Relaxed surfaces of STeZn2 (Pna21)

Miller indices refer to the conventional cell with roughly a = 7.0 Å, b = 8.1 Å, c = 6.6 Å. A slab's termination, or an adsorbate's site, needn't be the most stable one. Unless it was free, the lattice is the bulk crystal's, which may come from another functional.

A (010) slab (8 S, 8 Te and 16 Zn atoms), relaxed in r2SCAN:
32
Lattice="6.6697 0 0 0 7.022 0 0 0 28.7399" pbc="T T F"
Te 3.328 3.054 7.011
S 6.661 0.521 7.271
Zn 2.16 0.903 7.695
Zn 5.687 2.482 7.851
Zn 6.019 6.303 9.111
Zn 2.405 3.924 9.327
S 0.02 4.032 9.273
Te 3.38 6.383 9.357
Zn 5.724 3.058 11.205
Te 0.034 0.615 11.322
S 3.361 2.992 11.297
Zn 2.669 0.741 11.5
Zn 2.663 4.247 13.174
Te 0.034 4.132 13.393
S 3.366 6.492 13.351
Zn 5.715 6.566 13.505
Zn 2.38 0.456 15.235
Te 3.369 2.89 15.347
S 0.031 0.53 15.389
Zn 5.998 2.775 15.566
Zn 6.003 6.281 17.24
S 0.026 4.03 17.443
Te 3.369 6.407 17.418
Zn 2.389 3.964 17.535
Te 0.045 0.639 19.383
Zn 5.739 3.098 19.413
S 3.355 2.99 19.467
Zn 2.684 0.719 19.629
Zn 2.352 4.54 20.889
Zn 5.494 6.119 21.045
S 3.326 6.501 21.469
Te 6.663 3.968 21.729

A (110) slab (8 S, 8 Te and 16 Zn atoms), relaxed in r2SCAN with the first 12 atoms held:
32
Lattice="6.6697 0 0 0 10.7236 0 0 0 23.9527" pbc="T T F"
Zn 5.964 1.927 9.996
Te 3.333 1.882 10.194
Te 6.668 8.057 11.132
Zn 2.629 8.259 11.115
Zn 5.964 5.535 11.516
Te 3.333 5.738 11.499
Te 6.668 1.189 12.437
Zn 2.629 1.143 12.635
S 3.33 9.629 12.901
Zn 5.681 9.549 13.056
Zn 2.346 4.789 13.75
S 6.665 4.953 13.693
Te 6.608 7.374 6.903
S 3.31 5.059 7.59
Zn 2.312 7.072 7.816
Zn 5.485 5.415 8.119
S 6.616 0.416 8.363
Zn 5.766 9.027 8.787
Zn 2.058 0.029 8.932
S 3.334 8.85 8.922
Zn 2.356 4.256 9.531
S 6.656 4.18 9.7
S 3.344 2.697 14.198
Zn 5.736 2.842 14.29
Zn 5.619 6.683 14.849
S 0.012 8.748 15.032
Zn 2.465 8.737 14.963
Te 3.251 6.338 15.693
Zn 2.332 1.596 15.944
Zn 5.669 10.467 16.228
Te 6.599 2.112 16.651
Te 3.256 10.205 17.017

A (320) slab (24 S, 24 Te and 48 Zn atoms), relaxed in r2SCAN:
96
Lattice="6.6697 0 0 0 28.0789 0 0 0 24.8105" pbc="T T F"
Te 3.302 0.309 6.956
Te 3.314 21.404 7.013
Te 0.015 17.071 7.135
Te 6.649 24.032 7.091
S 6.668 2.977 7.242
S 0.021 10.056 7.309
S 3.356 7.683 7.408
S 3.372 14.715 7.451
Zn 5.656 1.012 7.612
Zn 2.153 2.489 7.624
Zn 2.143 9.526 7.826
Zn 5.712 21.772 7.828
Zn 5.495 8.221 7.852
Zn 2.392 23.657 7.872
Zn 5.544 14.952 8.046
Zn 2.385 16.656 8.043
Te 3.383 4.103 9.23
Zn 6.038 11.219 9.202
Zn 2.405 13.619 9.232
Zn 2.417 20.294 9.205
Zn 6.02 3.91 9.252
Zn 5.749 18.242 9.292
Zn 2.701 27.413 9.342
Te 0.041 27.461 9.323
Te 0.044 6.471 9.359
Zn 2.687 6.684 9.39
Te 3.387 11.182 9.386
S 0.042 13.481 9.406
S 0.042 20.41 9.379
Zn 5.743 24.991 9.358
S 3.368 25.113 9.381
S 3.372 18.153 9.499
S 0.042 23.92 11.249
Zn 2.397 24.036 11.237
S 3.378 0.576 11.287
Zn 5.734 0.767 11.34
Zn 2.411 2.729 11.271
S 0.05 2.906 11.281
Te 3.383 21.596 11.298
Zn 6.022 21.665 11.257
S 3.384 7.657 11.448
Te 0.049 16.986 11.432
Te 0.051 10.019 11.482
Zn 6.021 14.434 11.485
Te 3.384 14.643 11.462
Zn 5.746 7.555 11.57
Zn 2.692 9.922 11.631
Zn 2.683 17.193 11.564
Zn 6.026 4.127 13.18
Zn 2.412 6.493 13.241
Zn 6.018 24.934 13.246
Te 3.386 4.03 13.329
Te 0.049 27.484 13.348
Zn 2.686 27.693 13.325
S 0.049 6.392 13.362
Te 3.384 25.142 13.378
S 3.385 11.142 13.53
Zn 5.746 11.319 13.54
Zn 2.399 13.282 13.47
S 0.043 13.472 13.524
Te 0.048 20.531 13.513
Zn 5.732 18.092 13.574
S 3.376 18.207 13.562
Zn 2.687 20.462 13.553
S 0.037 23.975 15.311
S 3.377 0.567 15.404
Te 0.052 2.867 15.425
Zn 6.022 7.365 15.42
S 0.033 17.014 15.43
S 3.377 21.718 15.431
Te 3.379 7.578 15.452
Te 3.376 14.666 15.488
Zn 6.036 14.715 15.468
Zn 2.408 17.136 15.452
Zn 2.414 23.885 15.518
Zn 5.74 0.429 15.578
Zn 2.703 2.83 15.608
Te 0.049 9.946 15.58
Zn 2.685 10.138 15.558
Zn 5.751 21.834 15.605
Zn 5.719 25.471 16.768
Zn 2.209 27.176 16.765
Zn 5.727 18.47 16.939
Zn 5.478 4.523 16.984
Zn 2.16 5.827 16.959
Zn 2.377 20.355 16.982
Zn 5.488 11.56 17.187
Zn 2.321 13.036 17.199
S 0.022 6.365 17.402
S 0.038 27.413 17.359
S 3.356 3.992 17.501
S 3.333 11.071 17.569
Te 3.314 18.095 17.72
Te 3.349 25.056 17.675
Te 6.649 20.723 17.798
Te 6.637 13.739 17.855

A (210) slab (16 S, 16 Te and 32 Zn atoms), relaxed in r2SCAN with the first 24 atoms held:
64
Lattice="6.6697 0 0 0 17.6652 0 0 0 26.5023" pbc="T T F"
Zn 5.964 13.056 11.022
Te 3.333 13.254 11.067
Te 6.668 15.576 11.414
Zn 2.629 15.774 11.459
Zn 5.964 2.634 11.711
Te 3.333 2.531 11.886
Zn 2.346 4.971 12.006
S 6.665 4.849 12.13
S 3.33 9.546 12.779
Zn 5.681 9.721 12.774
Zn 2.346 11.673 12.929
S 6.665 11.847 12.924
S 3.33 16.544 13.573
Zn 5.681 16.422 13.697
Te 6.668 1.197 13.817
Zn 2.629 1.094 13.992
Zn 5.964 5.619 14.244
Te 3.333 5.817 14.289
Te 6.668 8.139 14.636
Zn 2.629 8.337 14.681
Zn 5.964 12.863 14.933
Te 3.333 12.76 15.107
Zn 2.346 15.2 15.227
S 6.665 15.077 15.351
S 3.314 13.768 7.149
Te 6.645 16.193 7.144
Te 3.274 2.889 7.577
Zn 5.481 13.984 7.734
Te 6.615 5.489 7.993
Zn 2.344 15.632 7.976
Zn 5.681 3.148 8.396
Te 3.227 9.836 8.379
Zn 2.371 5.036 8.685
Zn 2.453 12.311 8.739
S 0.017 12.359 8.883
Zn 5.604 10.349 9.034
Zn 5.721 17.088 9.438
Zn 2.398 1.509 9.624
S 3.333 16.996 9.567
S 0.009 1.584 9.743
Zn 5.713 6.143 10.371
S 3.337 6.306 10.356
Te 0.01 8.619 10.61
Zn 2.678 8.619 10.655
S 3.333 2.157 15.953
Zn 5.73 2.19 16.084
S 6.66 4.381 16.132
Zn 2.375 4.32 16.262
S 3.322 9.072 16.83
Zn 5.686 8.91 16.965
Te 6.66 11.36 17.041
Zn 2.639 11.312 17.237
Zn 2.247 0.7 17.327
Zn 6.061 15.995 17.495
Te 3.36 16.051 17.55
Zn 5.679 5.715 17.745
Zn 2.157 7.425 17.976
Te 6.547 0.845 18.157
Te 3.297 5.197 18.563
S 6.65 7.578 18.579
Zn 5.422 12.891 18.731
Zn 2.082 14.166 18.855
S 3.303 12.307 19.22
S 6.628 14.68 19.341

A (100) slab (8 S, 8 Te and 16 Zn atoms), relaxed in r2SCAN:
32
Lattice="6.6697 0 0 0 8.1048 0 0 0 26.2739" pbc="T T F"
Te 3.223 5.052 6.924
S 3.309 1.027 7.309
Zn 5.576 5.244 7.764
Zn 5.421 0.86 7.951
Zn 2.465 7.193 8.236
Te 0.07 3.037 8.456
Zn 2.764 2.951 8.485
S 0.029 7.119 8.456
Zn 6.007 6.953 10.735
Te 3.371 7.08 10.733
S 3.382 3.033 10.806
Zn 5.731 3.176 10.919
Zn 2.403 4.901 11.82
S 0.05 5.059 11.928
Te 0.06 1.008 12.032
Zn 2.701 1.151 12.072
Te 3.395 5.06 14.242
Zn 6.036 5.204 14.202
S 3.385 1.007 14.346
Zn 5.738 0.849 14.454
Zn 2.396 7.228 15.354
Zn 2.672 2.901 15.539
Te 0.037 3.028 15.541
S 0.047 7.085 15.468
S 3.364 3.066 17.818
Zn 6.099 7.003 17.789
Te 3.404 7.09 17.818
Zn 5.799 3.14 18.038
Zn 2.086 4.913 18.323
Zn 2.242 1.191 18.51
S 6.644 5.079 18.965
Te 6.557 0.999 19.35

A (120) slab (12 S, 12 Te and 24 Zn atoms), relaxed in r2SCAN:
48
Lattice="6.6697 0 0 0 16.2148 0 0 0 22.8326" pbc="T T F"
Te 6.623 8.146 7.016
Te 6.587 4.036 7.078
S 6.665 12.151 7.22
S 6.624 16.159 7.259
Zn 2.09 16.158 7.782
Zn 2.279 4.298 7.89
Zn 2.084 11.947 7.93
Zn 2.283 8.182 8.011
Zn 5.793 10.282 8.277
Zn 6.107 14.14 8.254
Te 3.428 2.027 8.439
Zn 6.115 1.859 8.479
Zn 5.829 6.118 8.497
S 3.375 6.206 8.542
Te 3.432 14.084 8.49
S 3.373 10.156 8.567
S 0.053 6.031 10.724
Zn 2.414 6.079 10.714
S 0.075 1.999 10.782
Te 0.049 10.139 10.786
Zn 2.43 1.835 10.909
Zn 2.692 10.346 10.868
Te 0.07 14.228 10.85
Zn 2.704 14.22 11.077
Zn 6.039 4.026 11.755
Zn 5.765 0.196 11.923
Te 3.405 4.017 11.982
Zn 6.027 7.899 11.964
Te 3.384 8.106 12.047
S 3.41 0.032 12.05
S 3.388 12.215 12.109
Zn 5.749 12.166 12.118
Te 0.097 4.161 14.343
S 0.038 8.09 14.265
S 0.04 12.04 14.29
Zn 2.494 12.128 14.336
Te 0.094 0.004 14.393
Zn 2.78 0.172 14.354
Zn 2.773 4.106 14.578
Zn 2.458 7.964 14.556
Zn 5.618 10.064 14.822
Zn 5.419 6.299 14.902
Zn 5.614 13.948 14.943
Zn 5.425 2.087 15.05
S 3.289 2.087 15.573
S 3.33 6.095 15.612
Te 3.288 10.1 15.816
Te 3.252 14.21 15.754

A (210) slab (32 S, 32 Te and 64 Zn atoms), relaxed in r2SCAN:
128
Lattice="6.6697 0 0 0 35.3304 0 0 0 27.3017" pbc="T T F"
S 3.344 31.825 7.143
S 0.018 34.204 7.292
Zn 5.467 32.34 7.637
Zn 2.139 33.614 7.758
Te 0.01 5.961 7.944
Te 0.009 23.645 7.946
S 3.366 3.584 7.974
S 3.354 21.217 7.951
Te 3.269 27.964 8.298
Te 3.313 10.311 8.355
Zn 5.542 3.742 8.583
Zn 5.516 21.438 8.556
Te 6.65 12.907 8.746
Zn 2.383 5.445 8.794
Zn 2.377 23.074 8.779
Te 0.075 30.442 8.926
Zn 2.774 30.478 8.964
Te 3.271 17.295 9.11
Zn 5.712 10.575 9.206
Zn 5.619 28.13 9.193
Zn 6.033 35.202 9.277
Te 3.381 35.15 9.443
Zn 2.397 12.452 9.472
Zn 2.48 19.756 9.53
Zn 2.397 2.264 9.595
S 0.034 2.103 9.744
S 0.051 19.84 9.737
Zn 5.631 17.832 9.819
Zn 5.746 6.881 10.22
Zn 5.742 24.538 10.232
S 3.368 6.766 10.415
Zn 2.415 8.932 10.388
S 3.361 24.43 10.377
Zn 2.413 26.612 10.351
S 0.038 9.024 10.571
S 0.032 26.686 10.586
Zn 5.736 13.601 11.103
S 3.363 13.729 11.14
S 3.388 31.387 11.104
Zn 5.748 31.316 11.243
Zn 2.706 16.042 11.354
Te 0.041 16.071 11.359
Te 0.052 33.764 11.407
Zn 2.694 33.626 11.519
Zn 6.017 2.825 11.919
Te 3.379 3.029 11.93
Zn 6.021 20.562 11.908
Te 3.378 20.668 11.868
Te 0.046 5.363 12.185
Te 0.048 23.067 12.224
Zn 2.681 5.553 12.343
Zn 2.69 23.202 12.29
Te 3.377 9.979 12.623
Zn 6.019 10.049 12.587
Te 3.375 27.628 12.595
Zn 6.014 27.714 12.605
S 0.037 12.296 12.848
Zn 2.396 12.42 12.846
Zn 2.406 30.065 12.776
S 0.049 29.955 12.901
S 3.374 16.968 13.469
Zn 5.723 17.161 13.543
S 3.382 34.645 13.549
Zn 5.734 34.842 13.587
Zn 2.4 19.09 13.714
Zn 2.388 1.441 13.758
S 0.039 1.634 13.833
S 0.048 19.288 13.753
S 3.384 23.977 14.401
Zn 5.731 6.182 14.455
S 3.372 6.306 14.454
Zn 5.741 23.867 14.525
Te 0.042 8.623 14.678
Zn 2.684 8.553 14.714
Zn 2.679 26.218 14.696
Te 0.04 26.305 14.707
Zn 6.016 13.049 14.959
Zn 6.025 30.731 15.012
Te 3.38 13.239 15.117
Te 3.382 30.866 15.078
Te 0.044 15.573 15.372
Zn 2.682 15.777 15.382
Te 0.043 33.264 15.433
Zn 2.686 33.37 15.394
Zn 6.029 20.307 15.782
Te 3.376 2.531 15.943
Zn 6.041 2.56 15.947
Te 3.387 20.168 15.895
Zn 2.413 22.616 16.059
S 0.028 4.873 16.162
Zn 2.401 5.001 16.199
S 0.053 22.545 16.198
S 3.373 9.578 16.731
S 3.367 27.247 16.716
Zn 5.75 9.67 16.913
S 0.033 11.836 16.887
S 0.026 29.503 16.925
Zn 5.748 27.321 16.951
Zn 2.411 11.721 17.081
Zn 2.407 29.395 17.07
Zn 2.296 0.77 17.483
S 3.369 16.499 17.557
S 3.386 34.092 17.564
Zn 5.732 16.338 17.706
Zn 5.731 6.15 17.829
Zn 5.815 34.176 17.772
Te 0.046 18.782 17.859
Zn 2.698 18.731 18.025
Zn 2.377 8.027 18.096
Zn 2.284 25.802 18.109
Te 6.606 1.307 18.191
Zn 6.108 23.454 18.338
Te 3.409 23.49 18.375
Zn 5.718 13.157 18.508
Zn 5.712 30.858 18.522
Te 3.315 5.695 18.556
Zn 2.207 14.86 18.719
Zn 2.181 32.495 18.745
Te 6.648 8.291 18.947
Te 6.604 25.968 19.004
S 0.032 15.018 19.328
Te 3.345 12.641 19.358
Te 3.344 30.287 19.355
S 0.019 32.715 19.351
Zn 5.474 20.319 19.543
Zn 2.132 21.593 19.664
S 3.353 19.729 20.01
S 0.009 22.107 20.158

A (110) slab (16 S, 16 Te and 32 Zn atoms), relaxed in r2SCAN:
64
Lattice="6.6697 0 0 0 21.4472 0 0 0 25.2746" pbc="T T F"
Te 6.642 18.862 6.909
Te 3.315 16.269 7.287
Zn 2.376 18.632 7.744
Zn 5.717 16.769 8.024
Te 6.637 1.283 8.15
Te 0.023 11.929 8.187
Zn 5.832 20.357 8.93
S 3.378 9.669 8.955
S 3.385 20.337 8.962
Zn 2.301 0.94 9.083
Zn 2.396 11.692 9.156
Zn 5.562 9.993 9.459
Zn 2.419 15.52 9.625
S 0.015 4.994 9.662
S 0.044 15.671 9.776
Zn 5.817 2.876 10.05
Zn 5.754 13.516 10.059
S 3.385 2.659 10.228
Zn 2.124 4.58 10.23
S 3.378 13.457 10.283
Zn 2.417 8.869 10.895
S 0.045 8.755 11.049
S 0.051 19.501 10.991
Zn 2.411 19.554 10.988
Zn 6.045 6.451 11.318
Zn 6.035 17.273 11.384
Te 3.392 6.467 11.451
Te 3.393 17.171 11.465
Te 0.041 1.939 12.378
Zn 2.689 2.11 12.447
Te 0.063 12.662 12.387
Zn 2.711 12.86 12.487
Zn 6.024 10.157 12.827
Zn 6.046 20.854 12.788
Te 3.376 10.327 12.897
Te 3.398 21.053 12.888
Te 0.058 5.8 13.824
Te 0.059 16.543 13.809
Zn 2.701 16.441 13.891
Zn 2.711 5.816 13.956
S 3.38 3.512 14.225
S 3.386 14.213 14.283
Zn 5.746 14.161 14.286
Zn 5.751 3.398 14.38
Zn 5.459 7.687 15.045
S 0.05 9.608 15.046
S 0.044 20.257 14.991
Zn 2.482 9.391 15.225
Zn 2.42 20.198 15.216
S 3.379 18.043 15.498
S 3.35 7.273 15.613
Zn 5.754 18.194 15.65
Zn 2.227 2.274 15.816
Zn 5.73 0.575 16.119
Zn 5.636 11.327 16.192
S 0.043 2.598 16.32
S 0.051 13.377 16.313
Zn 2.497 13.357 16.344
Te 3.358 0.338 17.087
Te 3.302 10.984 17.124
Zn 2.382 16.945 17.25
Zn 5.711 15.082 17.531
Te 6.65 17.445 17.987
Te 3.307 14.852 18.366
